Relaxed structures: Y0.5Bi0.5ScO3/AgTa0.25Nb0.75O3 on SrTiO3(001)

Each layer is strained to the substrate's lattice, and an alloy is one ordered cell. In a superlattice, the layers' middles were held while the interfaces relaxed.

Bulk AgTa0.25Nb0.75O3, strained in its (001) plane, started from a⁻a⁻c⁻ tilts (AgTa0.25Nb0.75O3), relaxed in r2SCAN:
{"group": "P-1", "cell": {"a": 5.524, "b": 5.524, "c": 7.894, "alpha": 90.0, "beta": 91.14, "gamma": 90.0}, "sites": [["Ag", "2i", 0.0001, 0.5025, 0.7497], ["Ag", "2i", 0.4998, 0.0029, 0.2504], ["Nb", "1b", 0, 0, 0.5], ["Nb", "1e", 0.5, 0.5, 0], ["Nb", "1h", 0.5, 0.5, 0.5], ["O", "2i", 0.0002, 0.0532, 0.2498], ["O", "2i", 0.2111, 0.7116, 0.4734], ["O", "2i", 0.2121, 0.2871, 0.9734], ["O", "2i", 0.2876, 0.7875, 0.0267], ["O", "2i", 0.2888, 0.2115, 0.5267], ["O", "2i", 0.4997, 0.5534, 0.75], ["Ta", "1a", 0, 0, 0]]}

A superlattice of the two layers (11 Ag, 6 Bi, 8 Nb, 72 O, 13 Sc, 3 Ta and 7 Y atoms), relaxed in r2SCAN:
120
Lattice="5.524 0 0 0 5.524 0 -0.0031 -0.0093 48.1037" pbc="T T T"
Sc 2.777 2.781 0.028
Ta 5.468 5.508 0.046
O 3.804 0.926 0.138
O 4.602 3.744 0.153
O 0.342 0.101 1.933
Ag 5.515 2.622 1.965
O 2.416 2.904 2.039
Ag 2.784 5.38 1.957
O 3.939 1.173 3.706
O 4.397 3.937 3.731
Nb 2.736 2.624 3.913
Nb 0.037 5.392 3.99
O 1.147 1.613 4.186
O 1.631 4.407 4.184
Ag 2.783 0.03 5.937
O 3.046 2.724 5.933
Ag 5.481 2.766 5.927
O 5.227 5.477 5.924
O 1.16 1.594 7.696
O 1.598 4.357 7.697
Nb 2.761 2.759 7.895
Ta 5.523 5.521 7.895
O 3.924 1.16 8.094
O 4.362 3.924 8.095
O 0.274 0.051 9.868
Ag 0.002 2.71 9.872
O 2.484 2.812 9.87
Ag 2.76 5.469 9.872
O 3.916 1.153 11.645
O 4.367 3.916 11.644
Nb 2.76 2.757 11.843
Nb 5.522 5.519 11.843
O 1.154 1.598 12.042
O 1.604 4.361 12.042
Ag 2.76 0.045 13.815
O 3.037 2.702 13.817
Ag 5.519 2.804 13.814
O 5.246 5.463 13.819
O 1.171 1.574 15.561
O 1.573 4.333 15.595
Ta 5.504 0.082 15.8
Nb 2.772 2.845 15.784
O 3.919 1.162 16
O 4.347 3.927 16.012
Ag 2.701 0.007 17.74
O 0.303 0.074 17.771
Ag 0.062 2.722 17.752
O 2.423 2.77 17.778
O 4.424 3.864 19.391
O 3.854 1.068 19.55
Nb 2.824 2.929 19.734
Nb 5.474 0.117 19.775
O 1.218 1.499 20.118
O 1.706 4.417 20.136
O 3.231 2.62 21.598
O 4.976 5.325 21.627
Y 2.725 0.374 21.843
Ag 0.023 2.982 21.925
O 1.224 1.601 23.175
O 1.878 4.581 23.356
Sc 2.754 2.804 23.724
Sc 0.097 -0.005 23.752
O 3.843 1.062 24.046
O 4.42 3.928 24.347
Y 2.888 5.264 25.668
O 0.709 0.149 25.761
Bi 5.452 2.567 25.754
O 2.159 3.047 25.753
O 3.821 1.061 27.229
O 4.452 3.858 27.26
Sc 0.013 0.008 27.784
Sc 2.777 2.766 27.787
O 1.129 1.644 28.346
O 1.724 4.459 28.314
Y 2.663 0.279 29.835
O 3.39 2.475 29.823
Bi 0.092 2.992 29.813
O 4.832 5.365 29.821
O 1.102 1.645 31.314
O 1.727 4.469 31.369
Sc 2.759 2.753 31.863
Sc 5.521 5.515 31.863
O 3.79 1.037 32.357
O 4.416 3.86 32.412
O 0.687 0.147 33.893
Bi 5.438 2.525 33.893
O 2.136 3.03 33.893
Y 2.852 5.229 33.893
O 3.79 1.037 35.429
O 4.416 3.86 35.374
Sc 2.759 2.753 35.923
Sc 5.521 5.515 35.923
O 1.727 4.469 36.417
O 1.102 1.645 36.472
Y 2.666 0.276 37.953
O 3.382 2.476 37.953
Bi 0.08 2.981 37.953
O 4.831 5.358 37.953
O 1.105 1.641 39.434
O 1.727 4.464 39.484
Sc 2.76 2.751 39.98
Sc -0.001 5.513 39.977
O 3.796 1.037 40.489
O 4.415 3.862 40.544
O 0.696 0.131 42.003
Bi 5.439 2.523 42.011
O 2.139 3.022 42.006
Y 2.864 5.221 42.025
O 4.435 3.837 43.514
O 3.805 1.011 43.581
Sc 2.742 2.736 44.033
Sc 0.04 5.504 44.007
O 1.749 4.461 44.507
O 1.135 1.601 44.582
Y 2.674 0.283 46.043
O 3.326 2.496 46.058
Bi 0.02 2.982 46.088
O 4.901 5.333 46.089
O 1.587 4.385 47.529
O 1.117 1.477 47.554
